Relaxed structures from a DFT study of Zr on Al's site at the coherent twin boundary on (111) in Al (Fm-3m)

They can include metastable forms, forms that only their symmetry keeps from distorting, and reference structures, such as a clean host or a free molecule. Many lattices were held, and may come from another functional. Learned potentials proposed many of the starting structures, and made any amorphous part.

A periodic cell with the fault and a point defect at one site (191 Al and 1 Zr atoms), relaxed in r2SCAN:
192
Lattice="8.4618 -4.8854 0 0 9.7708 0 0 0 36.9409" pbc="T T T"
Al 5.625 -3.247 2.284
Al 1.428 -0.824 2.305
Al 4.227 -0.805 2.288
Al 7.045 -0.822 2.288
Al 0 1.649 2.305
Al 2.837 1.638 2.284
Al 5.651 1.627 2.288
Al 1.416 4.063 2.288
Al 4.235 4.08 2.288
Al 7.034 4.061 2.305
Al 0 6.495 2.284
Al 2.811 6.513 2.288
Al 7.041 -4.065 4.592
Al 2.818 -1.627 4.605
Al 5.632 -1.626 4.598
Al 1.421 0.82 4.592
Al 4.237 0.821 4.598
Al 7.054 0.805 4.598
Al 0 3.254 4.605
Al 2.829 3.259 4.598
Al 5.643 3.258 4.605
Al 1.408 5.691 4.598
Al 4.224 5.706 4.598
Al 0 8.13 4.592
Al 4.229 -2.442 6.898
Al 7.052 -2.443 6.896
Al 0 0 6.889
Al 2.82 0 6.896
Al 5.641 0 6.897
Al 1.41 2.442 6.896
Al 4.232 2.444 6.898
Al 7.052 2.443 6.896
Al 0 4.884 6.898
Al 2.821 4.885 6.897
Al 5.642 4.885 6.896
Al 1.41 7.329 6.896
Al 5.641 -3.257 9.216
Al 1.411 -0.815 9.213
Al 4.23 -0.814 9.215
Al 7.051 -0.815 9.215
Al 0 1.629 9.213
Al 2.821 1.629 9.216
Al 5.642 1.629 9.215
Al 1.411 4.07 9.215
Al 4.231 4.072 9.215
Al 7.051 4.071 9.213
Al 0 6.514 9.216
Al 2.82 6.514 9.215
Al 4.23 -2.442 11.529
Al 7.051 -2.441 11.532
Al 0 0 11.537
Al 2.822 0 11.532
Al 5.641 0 11.531
Al 1.411 2.444 11.532
Al 4.232 2.443 11.529
Al 7.05 2.441 11.532
Al 0 4.885 11.529
Al 2.821 4.885 11.531
Al 5.639 4.885 11.532
Al 1.411 7.327 11.532
Al 7.05 -4.07 13.828
Al 2.822 -1.629 13.828
Al 5.641 -1.628 13.827
Al 1.412 0.815 13.828
Al 4.232 0.814 13.827
Al 7.051 0.814 13.827
Al 0 3.258 13.828
Al 2.821 3.257 13.827
Al 5.64 3.256 13.828
Al 1.41 5.699 13.827
Al 4.23 5.7 13.827
Al 0 8.141 13.828
Al 5.641 -3.257 16.128
Al 1.41 -0.814 16.127
Al 4.23 -0.814 16.129
Al 7.052 -0.815 16.129
Al 0 1.628 16.127
Al 2.821 1.629 16.128
Al 5.642 1.629 16.129
Al 1.41 4.071 16.129
Al 4.231 4.071 16.129
Al 7.052 4.071 16.127
Al 0 6.513 16.128
Al 2.82 6.514 16.129
Al 4.231 -2.443 18.427
Al 7.052 -2.443 18.427
Al 0 0 18.427
Al 2.82 0 18.427
Al 5.641 0 18.427
Al 1.41 2.442 18.427
Al 4.231 2.443 18.427
Al 7.052 2.443 18.427
Al 0 4.885 18.427
Al 2.821 4.885 18.427
Al 5.642 4.885 18.427
Al 1.41 7.329 18.427
Al 7.052 -4.071 20.727
Al 2.821 -1.629 20.726
Al 5.642 -1.629 20.725
Al 1.41 0.814 20.727
Al 4.23 0.814 20.725
Al 7.052 0.815 20.725
Al 0 3.258 20.726
Al 2.82 3.257 20.725
Al 5.641 3.257 20.726
Al 1.41 5.7 20.725
Al 4.231 5.699 20.725
Al 0 8.143 20.727
Al 5.64 -3.256 23.026
Al 1.412 -0.815 23.026
Al 4.232 -0.814 23.027
Al 7.051 -0.814 23.027
Al 0 1.63 23.026
Al 2.822 1.629 23.026
Al 5.641 1.628 23.027
Al 1.41 4.072 23.027
Al 4.23 4.071 23.027
Al 7.05 4.07 23.026
Al 0 6.513 23.026
Al 2.821 6.513 23.027
Al 4.232 -2.443 25.324
Al 7.05 -2.441 25.322
Al 0 0 25.316
Al 2.822 0 25.322
Al 5.641 0 25.322
Al 1.411 2.444 25.322
Al 4.23 2.442 25.324
Al 7.051 2.441 25.322
Al 0 4.886 25.324
Al 2.821 4.885 25.322
Al 5.639 4.886 25.322
Al 1.411 7.326 25.322
Al 7.051 -4.071 27.641
Al 2.821 -1.629 27.638
Al 5.642 -1.629 27.639
Al 1.411 0.815 27.641
Al 4.23 0.814 27.639
Al 7.051 0.815 27.639
Al 0 3.257 27.638
Al 2.82 3.257 27.639
Al 5.641 3.257 27.638
Al 1.411 5.7 27.639
Al 4.231 5.699 27.639
Al 0 8.142 27.641
Al 4.232 -2.444 29.956
Al 7.052 -2.443 29.958
Al 0 0 29.965
Al 2.82 0 29.958
Al 5.641 0 29.957
Al 1.41 2.442 29.958
Al 4.229 2.442 29.956
Al 7.052 2.443 29.958
Al 0 4.887 29.956
Al 2.821 4.885 29.957
Al 5.642 4.885 29.958
Al 1.41 7.329 29.958
Al 5.643 -3.258 32.249
Al 2.818 1.627 32.249
Al 0 6.516 32.249
Al 1.421 -0.82 32.262
Al 4.237 -0.821 32.256
Al 7.054 -0.805 32.256
Al 0 1.641 32.262
Al 5.632 1.626 32.256
Al 1.408 4.08 32.256
Al 4.224 4.065 32.256
Al 7.041 4.065 32.262
Al 2.829 6.512 32.256
Al 7.034 -4.061 34.549
Al 1.428 0.824 34.549
Al 0 8.122 34.549
Al 2.837 -1.638 34.57
Al 5.651 -1.627 34.566
Al 4.227 0.805 34.566
Al 7.045 0.822 34.566
Al 5.625 3.247 34.57
Al 0 3.276 34.57
Al 2.811 3.258 34.566
Al 1.416 5.708 34.566
Al 4.235 5.69 34.566
Al 4.231 -2.443 36.897
Al 7.03 -2.406 36.897
Zr 0 0 36.897
Al 2.863 0 36.897
Al 5.641 0 36.897
Al 4.231 2.443 36.897
Al 7.03 2.406 36.897
Al 1.432 2.48 36.897
Al 0 4.885 36.897
Al 2.821 4.885 36.897
Al 5.598 4.885 36.897
Al 1.432 7.291 36.897
